Relaxed surfaces of ZrSi (Pnma)

Miller indices refer to the conventional cell with roughly a = 7.0 Å, b = 3.8 Å, c = 5.3 Å. A slab's termination, or an adsorbate's site, needn't be the most stable one. Unless it was free, the lattice is the bulk crystal's, which may come from another functional.

A (210) slab (16 Si and 16 Zr atoms), relaxed in r2SCAN:
32
Lattice="5.3167 0 0 0 10.3269 0 0 0 23.5676" pbc="T T F"
Si 4.557 1.876 7.434
Si 3.418 7.04 7.434
Zr 4.665 4.558 7.786
Zr 3.31 9.721 7.786
Si 0.696 0.06 8.131
Si 1.963 5.224 8.131
Zr 1.99 2.484 8.267
Zr 0.668 7.648 8.267
Si 3.342 4.247 10.083
Si 4.633 9.41 10.083
Zr 4.665 1.818 10.234
Zr 3.31 6.981 10.234
Zr 0.66 4.884 10.727
Zr 1.999 10.048 10.727
Si 1.922 2.456 10.946
Si 0.736 7.619 10.946
Si 3.394 1.476 12.621
Si 4.581 6.64 12.621
Zr 3.318 4.211 12.84
Zr 4.657 9.375 12.84
Zr 0.652 2.114 13.334
Zr 2.006 7.278 13.334
Si 0.684 4.848 13.485
Si 1.975 10.012 13.485
Zr 3.326 1.448 15.3
Zr 4.649 6.611 15.3
Si 4.621 3.872 15.437
Si 3.354 9.035 15.437
Zr 2.006 4.538 15.781
Zr 0.652 9.701 15.781
Si 0.759 2.056 16.134
Si 1.899 7.219 16.134

A (001) slab (12 Si and 12 Zr atoms), relaxed in r2SCAN:
24
Lattice="3.7935 0 0 0 7.0059 0 0 0 29.6213" pbc="T T F"
Si 2.845 3.777 7.59
Zr 0.948 5.595 7.628
Si 2.845 0.262 8.675
Zr 0.948 2.303 8.827
Zr 2.845 4.763 10.207
Si 0.948 6.721 10.213
Zr 2.845 1.238 11.45
Si 0.948 3.201 11.432
Zr 0.948 5.767 12.824
Si 2.845 3.79 12.891
Si 2.845 0.298 14.074
Zr 0.948 2.263 14.146
Zr 2.845 4.743 15.475
Si 0.948 6.708 15.547
Si 0.948 3.216 16.731
Zr 2.845 1.239 16.798
Si 2.845 3.805 18.189
Zr 0.948 5.768 18.172
Si 2.845 0.285 19.408
Zr 0.948 2.243 19.415
Zr 2.845 4.703 20.794
Si 0.948 6.744 20.946
Zr 2.845 1.411 21.993
Si 0.948 3.229 22.032

A (211) slab (20 Si and 20 Zr atoms), relaxed in r2SCAN:
40
Lattice="6.5313 0 0 -2.1246 9.3395 0 0 0 25.535" pbc="T T F"
Si 1.174 2.626 7.611
Zr 0.036 0.111 7.677
Si 0.092 7.731 7.992
Si 4.44 6.751 8.109
Zr 3.253 4.253 8.209
Zr 3.173 0.908 8.309
Si 5.388 2.566 8.375
Zr 0.024 5.032 8.809
Zr 2.208 7.472 9.756
Si 5.433 0.625 10.011
Zr 1.052 2.273 10.404
Si 4.419 5.701 10.365
Si 2.116 4.817 10.524
Zr -1.093 8.246 10.515
Si 3.17 0.572 10.947
Zr 4.335 3.054 11.048
Zr -0.004 5.415 12.118
Si 1.14 7.888 12.295
Zr 5.401 0.226 12.733
Si 2.209 3.66 12.688
Si -0.085 2.767 12.847
Zr 3.255 6.201 12.802
Si -1.14 7.879 13.24
Zr 2.128 1.012 13.417
Zr 4.321 3.373 14.487
Si -1.046 5.854 14.588
Si 0.009 1.61 15.011
Zr 1.093 7.52 15.02
Zr 1.072 4.153 15.131
Si 4.237 0.726 15.171
Si 3.223 5.802 15.524
Zr 4.323 8.294 15.779
Zr 2.101 1.394 16.726
Si 3.268 3.861 17.16
Zr -1.048 5.518 17.226
Zr 5.403 2.174 17.326
Si 2.091 9.015 17.426
Si -0.092 8.035 17.543
Si 0.95 3.801 17.924
Zr 2.089 6.316 17.858

A (110) slab (16 Si and 16 Zr atoms), relaxed in r2SCAN:
32
Lattice="5.3167 0 0 0 7.967 0 0 0 27.8466" pbc="T T F"
Zr 4.727 3.639 7.735
Si 2.103 4.505 7.905
Si 4.566 1.051 8.156
Zr 2.012 1.897 8.78
Zr 3.308 6.746 9.195
Si 0.689 7.568 9.464
Si 3.363 4.137 9.938
Zr 0.655 4.961 10.328
Zr 4.662 1.892 10.857
Si 1.943 2.723 11.323
Si 4.603 7.229 11.54
Zr 2.003 0.081 11.997
Zr 3.323 4.996 12.516
Si 0.72 5.82 12.94
Si 3.388 2.355 13.245
Zr 0.669 3.191 13.685
Zr 4.648 0.099 14.161
Si 1.928 0.936 14.602
Si 4.597 5.437 14.906
Zr 1.994 6.262 15.33
Zr 3.314 3.209 15.85
Si 0.713 4.028 16.306
Si 3.374 0.567 16.524
Zr 0.654 1.399 16.99
Zr 4.662 6.296 17.518
Si 1.954 7.12 17.909
Si 4.627 3.689 18.383
Zr 2.009 4.511 18.652
Zr 3.305 1.394 19.066
Si 0.751 2.239 19.69
Si 3.213 6.752 19.942
Zr 0.59 7.618 20.112
